Relaxed structures: amorphous Ge22Si18Se60

A learned potential made each cell by melting and quenching, and set its density. DFT then relaxed only the atoms.

A cell of the glass (Ge17Se47Si14), relaxed in r2SCAN-D3:
78
Lattice="13.2628 0 0 0 13.2628 0 0 0 13.2628" pbc="T T T"
Se 10.636 8.494 0.156
Se 0.97 9.459 0.284
Ge 8.354 3.433 0.536
Ge 8.567 7.383 0.466
Se 10.859 3.804 0.647
Ge 6.044 12.87 0.588
Ge 2.59 7.601 0.99
Ge 6.69 9.177 0.988
Se 7.945 11.335 1.225
Se 5.49 5.737 1.288
Ge 5.888 3.329 1.563
Si 2.607 12.792 1.752
Se 1.075 5.872 2.009
Se 4.426 11.537 2.139
Se 2.832 1.76 2.317
Se 9.012 6.234 2.501
Si 0.852 9.871 2.474
Se 10.464 0.077 2.808
Si 6.81 6.451 3.023
Se 0.815 12.082 2.978
Se 6.309 8.635 3.327
Se 2.639 8.808 3.517
Se 12.403 8.802 3.568
Si 0.884 7.302 3.729
Ge 8.386 12.158 3.76
Se 7.306 1.201 3.946
Se 11.191 4.659 4.746
Se 6.323 4.954 4.671
Si 11.394 0.24 4.8
Se 0.04 1.508 4.949
Se 4.11 2.314 5.605
Si 5.985 0.967 5.785
Se 1.178 6.415 5.809
Se 11.544 11.525 5.935
Se 5.838 11.976 5.879
Si 11.954 2.955 6.044
Si 12.337 5.77 6.392
Se 10.159 1.463 6.486
Se 7.602 7.933 6.644
Si 6.976 5.751 6.723
Se 2.402 12.753 7.016
Se 11.397 7.66 7.257
Se 4.061 9.241 7.297
Si 4.77 3.099 7.653
Se 6.668 1.827 7.849
Ge 4.402 11.634 7.768
Si 10.961 12.786 7.756
Se 12.726 4.039 7.853
Se 8.784 4.871 7.855
Se 5.073 5.355 7.956
Si 9.282 7.1 7.961
Ge 0.999 11.087 8.008
Se 9.239 12.079 8.914
Se 3.038 2.713 9.092
Se 12.73 13.124 9.141
Se 1.762 7.188 9.395
Si 3.344 8.798 9.368
Se 8.809 8.211 9.905
Ge 4.173 12.569 10.159
Se 12.251 9.863 10.3
Se 2.43 10.71 10.29
Se 10.696 2.8 10.441
Se 11.969 6.07 10.838
Ge 11.018 11.99 10.764
Se 4.9 7.946 10.88
Ge 3.383 4.177 10.99
Ge 10.874 8.187 11.107
Ge 2.849 6.641 11.541
Se 5.934 11.475 11.626
Si 10.512 4.592 11.751
Se 8.317 5.427 12.04
Se 1.351 3.497 12.221
Se 4.938 2.703 12.402
Ge 10.91 1.417 12.536
Se 8.437 1.301 12.765
Se 2.142 12.998 12.772
Ge 4.519 9.804 12.877
Ge 2.767 1.964 13.231

A cell of the glass (Ge18Se49Si15), relaxed in r2SCAN-D3:
82
Lattice="13.4807 0 0 0 13.4807 0 0 0 13.4807" pbc="T T T"
Se 5.212 1.063 0.803
Ge 6.378 12.345 0.78
Se 10.725 13.427 0.809
Se 13.422 2.601 0.863
Ge 12.035 4.51 0.91
Se 1.553 12.723 1.152
Se 13.088 9.363 1.54
Se 3.219 9.315 1.68
Se 3.275 5.258 1.818
Si 10.729 9.411 1.797
Si 11.566 1.735 1.916
Se 10.159 3.504 1.984
Se 13.101 6.141 2.249
Si 0.08 11.442 2.337
Se 9.767 7.494 2.447
Si 11.511 12.477 2.733
Si 3.609 7.303 2.821
Ge 5.519 4.814 3.199
Si 2.431 13.105 3.263
Se 5.766 7.301 3.41
Se 10.207 10.831 3.555
Se 4.573 12.449 3.577
Ge 1.447 5.033 3.691
Ge 11.1 5.932 3.936
Se 11.849 0.844 4.012
Se 2.026 1.692 3.985
Ge 3.636 10.255 4.244
Se 1.979 7.404 4.363
Se 1.224 11.393 4.384
Ge 4.325 1.951 4.904
Se 4.176 4.459 5.324
Se 12.318 7.053 5.849
Se 6.675 10.142 6.079
Se 7.44 2.619 6.281
Se 10.978 3.464 6.606
Se 9.788 12.675 6.855
Se 1.029 4.363 7.156
Si 12.304 5.247 7.196
Se 8.338 6.229 7.224
Se 0.301 0.637 7.311
Si 8.839 4.047 7.289
Se 3.925 1.648 7.415
Ge 5.454 3.765 7.424
Se 3.132 11.05 7.364
Ge 8.098 11.265 7.598
Se 12.942 10.776 7.734
Si 5.258 10.619 7.824
Se 1.801 7.671 8.007
Ge 1.702 2.251 8.408
Si 10.92 11.444 8.457
Ge 2.63 5.583 8.828
Se 6.364 12.399 8.838
Se 9.388 9.817 8.98
Si 13.476 12.647 9.012
Se 11.866 6.265 9.199
Ge 2.777 9.403 9.272
Se 5.25 8.971 9.399
Se 9.028 3.616 9.617
Ge 8.946 6.265 9.647
Se 11.466 12.765 10.214
Se 12.429 2.61 10.422
Se 6.206 5.859 10.402
Se 1.645 12.713 10.504
Se 5.455 2.126 10.57
Si 6.985 3.785 10.782
Si 12.638 4.796 10.814
Ge 1.39 2.416 11.009
Se 1.403 5.064 11.137
Se 13.074 9.149 11.066
Ge 6.704 10.724 11.113
Ge 1.7 10.271 11.464
Se 3.495 7.584 12.175
Se 7.845 13.141 12.284
Se 4.625 11.377 12.446
Si 6.53 1.495 12.532
Se 11.302 5.66 12.456
Ge 12.34 10.85 12.634
Se 7.793 3.395 12.861
Ge 5.595 6.302 12.87
Se 10.03 10.013 13.214
Se 6.751 8.565 13.305
Si 4.601 9.216 13.253

A cell of the glass (Ge18Se48Si14), relaxed in r2SCAN-D3:
80
Lattice="13.3736 0 0 0 13.3736 0 0 0 13.3736" pbc="T T T"
Ge 12.914 12.356 0.017
Ge 2.588 5.277 0.188
Ge 8.505 10.694 0.216
Se 9.694 6.228 0.574
Se 8.352 13.052 0.726
Se 7.27 3.328 0.826
Se 5.332 6.566 1.015
Ge 5.64 1.548 1.178
Si 10.098 8.368 1.26
Si 12.022 2.512 1.918
Se 3.895 3.03 1.895
Si 5.65 4.506 1.874
Se 13.026 4.653 1.891
Se 0.538 1.17 2.13
Se 8.166 9.318 2.091
Si 11.111 5.868 2.328
Se 5.078 11.174 2.313
Ge 6.531 13.038 2.677
Se 11.737 8.008 2.788
Ge 5.067 7.334 3.392
Ge 3.699 12.831 3.604
Se 11.418 12.2 3.735
Si 10.688 2.716 3.883
Se 2.795 6.24 3.885
Se 1.656 11.36 3.891
Se 9.965 4.913 4.007
Ge 8.771 12.716 3.989
Se 6.184 5.021 4.123
Ge 0.177 13.285 4.173
Se 8.677 1.787 4.287
Si 4.038 4.861 5.112
Se 3.461 2.689 5.443
Se 12.093 2.841 5.741
Ge 5.246 10.066 5.933
Si 10.958 11.628 5.966
Se 11.822 9.521 6.055
Se 4.543 12.467 6.051
Se 8.749 11.924 6.342
Ge 0.396 1.026 6.444
Se 8.358 7.744 6.374
Ge 2.163 11.673 6.582
Se 2.919 9.203 6.94
Se 4.37 5.528 7.257
Si 10.401 8.265 7.307
Se 11.904 6.539 7.417
Se 8.937 4.259 7.511
Se 12.172 12.811 7.502
Ge 10.432 1.881 7.566
Si 4.188 3.254 7.573
Se 6.095 2.129 7.966
Se 6.12 10.333 8.408
Si 10.818 4.929 8.643
Ge 7.647 8.337 8.561
Se 2.577 2.59 9.068
Se 12.015 3.058 9.137
Ge 3.799 9.869 9.073
Se 9.717 9.291 9.237
Se 1.177 5.952 9.468
Se 2.928 12.024 9.625
Ge 7.984 4.668 9.797
Se 6.57 6.709 9.826
Se 0.245 9.402 9.951
Ge 6.303 2.603 10.412
Se 8.152 0.84 10.531
Si 2.323 4.298 10.556
Se 10.038 5.736 10.591
Si 1.533 7.729 10.876
Se 3.746 8.41 10.889
Si 1.131 11.289 10.964
Se 12.923 12.9 10.976
Se 4.159 5.009 11.613
Se 7.014 10.762 11.777
Si 7.041 13.065 12.08
Se 1.209 3.233 12.264
Se 4.953 0.493 12.462
Ge 12.377 4.461 12.537
Se 1.006 7.244 12.985
Se 10.641 9.859 12.978
Se 1.641 11.087 13.155
Se 11.06 2.342 13.288

A cell of the glass (Ge18Se49Si15), relaxed in r2SCAN-D3:
82
Lattice="13.4807 0 0 0 13.4807 0 0 0 13.4807" pbc="T T T"
Ge 8.42 7.853 0.054
Si 0.623 6.811 0.316
Ge 8.963 12.965 0.39
Ge 10.072 3.246 0.634
Se 2.609 7.763 0.805
Se 0.516 1.047 1.258
Si 1.514 12.45 1.253
Se 7.865 11.1 1.4
Se 7.723 3.697 1.688
Si 11.005 5.891 1.97
Se 12.713 7.419 2.021
Se 0.089 10.88 1.958
Se 10.11 0.258 2.323
Ge 7.456 6.201 2.379
Se 11.616 3.777 2.477
Se 3.383 12.211 2.495
Ge 3.55 6.445 2.701
Si 8.683 12.172 3.227
Ge 2.108 10.277 3.283
Se 9.594 6.673 3.549
Se 4.931 8.422 3.625
Se 5.817 1.545 3.686
Si 7.339 3.397 3.914
Se 2.524 3.043 4.258
Se 6.214 5.26 4.392
Se 13.439 0.066 4.511
Se 1.882 7.146 4.61
Se 9.817 10.859 4.688
Ge 7.233 13.255 4.77
Se 9.078 3.097 5.333
Si 4.272 2.076 5.388
Si 3.752 8.142 5.504
Ge 1.171 11.477 5.577
Ge 1.409 1.427 5.696
Ge 10.925 13.198 5.706
Se 12.867 9.785 5.796
Se 12.471 5.113 5.913
Se 7.775 8.26 5.863
Se 6.083 11.624 5.929
Se 3.415 0.183 6.266
Ge 8.729 0.93 6.251
Ge 1.52 5.251 6.274
Ge 8.27 10.559 6.738
Se 5.066 3.503 6.936
Se 3.314 9.877 6.911
Se 4.601 6.721 7.226
Se 0.482 2.511 7.594
Si 6.745 7.618 7.681
Si 13.118 9.013 7.889
Ge 0.309 12.224 7.917
Se 11.481 12.801 8.038
Ge 12.366 6.014 8.074
Se 1.037 7.15 8.203
Se 11.121 8.006 8.348
Si 7.765 1.045 8.415
Ge 5.626 2.137 8.792
Ge 3.649 8.433 8.944
Se 7.846 6.152 9.003
Ge 1.168 0.822 9.114
Se 6.242 9.271 9.227
Se 0.432 10.428 9.489
Se 7.577 12.554 9.526
Se 3.595 1.04 9.801
Se 9.199 2.189 9.794
Se 12.186 4.55 9.932
Se 2.515 4.881 10.17
Se 5.776 3.673 10.626
Si 7.448 7.767 10.628
Si 3.627 3.073 11.029
Si 8.668 0.361 11.067
Se 0.12 1.689 11.089
Si 0.469 5.348 11.209
Se 9.212 8.89 11.358
Se 0.233 7.574 11.65
Se 10.418 12.74 12.02
Se 6.349 6.988 12.397
Se 2.152 12.325 12.505
Si 1.562 1.015 12.739
Se 7.333 0.864 12.84
Se 3.328 2.453 13.156
Se 0.381 4.561 13.322
Se 10.12 5.728 13.336

A cell of the glass (Ge17Se47Si14), relaxed in r2SCAN-D3:
78
Lattice="13.2628 0 0 0 13.2628 0 0 0 13.2628" pbc="T T T"
Si 12.638 2.533 0.205
Ge 5.289 9.994 0.275
Ge 6.392 3.072 0.384
Ge 2.726 3.191 0.373
Se 0.941 10.258 0.4
Se 4.996 12.623 0.422
Se 11.101 0.921 0.501
Ge 6.989 0.618 0.657
Se 9.447 6.171 0.906
Ge 7.112 6.428 1.424
Se 10.665 9.697 1.431
Se 13.124 6.723 1.546
Si 12.835 9.025 1.702
Se 13.079 3.191 2.351
Se 3.899 5.516 2.42
Si 9.612 7.9 2.379
Si 1.754 10.834 2.504
Si 11.203 1.908 2.57
Ge 6.218 4.421 2.607
Se 7.954 12.758 2.574
Se 7.429 8.444 2.725
Se 1.815 13.066 2.718
Ge 4.294 12.647 3.049
Se 9.26 3.056 3.066
Se 3.837 10.175 3.071
Se 0.306 9.563 3.777
Si 8.972 0.991 4.008
Se 10.773 6.993 4.156
Se 11.19 0.411 4.259
Si 3.977 5.454 4.654
Se 9.522 10.492 4.935
Se 4.568 3.304 5.474
Se 5.666 6.717 5.479
Se 2.006 5.729 5.797
Si 10.292 8.518 5.77
Se 7.774 0.702 5.951
Se 6.07 10.587 5.963
Se 3.913 13.183 6.147
Se 0.956 2.29 6.289
Se 8.33 4.352 6.545
Se 0.307 12.033 6.487
Si 2.632 3.736 6.723
Si 8.13 10.144 6.749
Si 1.876 0.32 7.031
Ge 6.027 4.881 6.983
Se 8.521 7.901 7.064
Se 12.107 8.741 7.104
Si 8.249 2.322 7.518
Ge 4.638 11.484 7.789
Se 2.543 9.71 8.031
Se 9.006 11.226 8.559
Si 0.982 11.356 8.565
Se 3.139 3.619 8.927
Se 6.404 2.045 8.973
Ge 10.884 9.615 9.037
Se 9.928 1.961 9.052
Se 5.809 8.482 9.326
Se 2.088 13.257 9.283
Ge 5.435 4.427 9.512
Se 12.621 11.049 10.07
Ge 3.336 8.525 10.218
Ge 6.121 10.968 10.276
Se 8.96 6.679 10.456
Ge 0.654 3.774 10.563
Ge 8.198 1.921 10.698
Se 12.8 7.393 10.857
Ge 7.113 7.849 11.259
Ge 10.486 8.45 11.283
Se 3.833 10.621 11.469
Se 8.151 13.165 11.867
Se 4.588 2.736 12.095
Se 8.112 3.785 12.106
Se 2.049 5.281 12.127
Se 1.084 1.739 12.181
Se 11.783 4.292 12.222
Se 7.665 9.935 12.246
Si 13.214 6.124 12.631
Se 5.623 6.788 12.764

A cell of the glass (Ge17Se47Si14), relaxed in r2SCAN-D3:
78
Lattice="13.2628 0 0 0 13.2628 0 0 0 13.2628" pbc="T T T"
Ge 6.811 3.704 0
Se 7.86 13.147 0.009
Se 9.295 3.532 0.17
Ge 6.492 7.93 0.284
Se 11.98 11.856 0.324
Si 12.711 9.849 1.133
Si 7.776 11.262 1.262
Se 12.688 1.867 1.418
Se 1.722 9.623 1.366
Se 9.547 6.929 1.834
Se 12.893 5.55 1.882
Ge 9.06 0.724 2.005
Si 9.081 4.737 2.054
Se 3.072 1.153 2.256
Se 5.81 10.831 2.421
Se 6.789 4.67 2.456
Se 4.042 7.118 2.772
Ge 6.567 7.244 2.773
Si 12.416 3.605 2.865
Se 9.241 11.636 2.944
Si 0.923 1.195 3.053
Se 12.001 9.241 3.221
Ge 1.087 8.082 3.32
Ge 2.519 11.328 3.259
Se 6.716 1.182 3.507
Ge 11.316 6.688 3.566
Se 10.269 3.772 3.793
Se 0.382 12.422 3.867
Si 6.36 12.29 4.141
Ge 4.329 1.837 4.288
Se 0.468 2.847 4.593
Ge 3.816 7.741 5.013
Se 2.224 9.49 5.284
Se 4.317 12.62 5.314
Se 2.896 5.681 5.776
Se 5.998 8.16 5.918
Se 7.579 11.541 5.922
Se 9.059 2.017 6.702
Se 10.566 8.763 6.728
Se 8.296 5.531 7.017
Se 13.182 11.186 7.279
Ge 5.75 12.294 7.294
Se 11.859 4.453 7.497
Si 9.628 3.865 7.88
Ge 2.44 5.89 8.073
Ge 9.31 7.361 8.101
Si 5.709 8.513 8.132
Ge 10.691 12.654 8.369
Se 2.64 0.047 8.565
Se 2.248 3.593 8.58
Ge 12.076 9.394 8.581
Se 4.504 10.404 8.582
Se 0.673 7.394 8.806
Ge 8.864 1.069 8.974
Se 4.821 6.419 8.957
Si 0.603 12.373 9.105
Se 7.663 8.793 9.198
Si 12.339 5.729 9.317
Ge 6.536 0.188 9.403
Se 12.347 0.719 9.564
Se 5.231 2.081 9.969
Se 9.128 3.272 10.009
Se 10.445 6.733 10.12
Se 10.434 10.75 10.195
Si 3.492 0.745 10.609
Si 1.788 3.821 10.788
Se 0.99 10.856 10.786
Ge 5.933 11.307 10.767
Se 12.963 4.639 11.241
Si 4.755 6.503 11.314
Si 12.166 10.603 11.684
Se 1.835 1.794 11.822
Se 6.951 6.027 11.972
Se 4.102 12.347 11.997
Se 3.423 4.845 12.114
Se 4.449 8.509 12.258
Se 12.171 8.51 12.627
Se 8.132 9.6 12.994
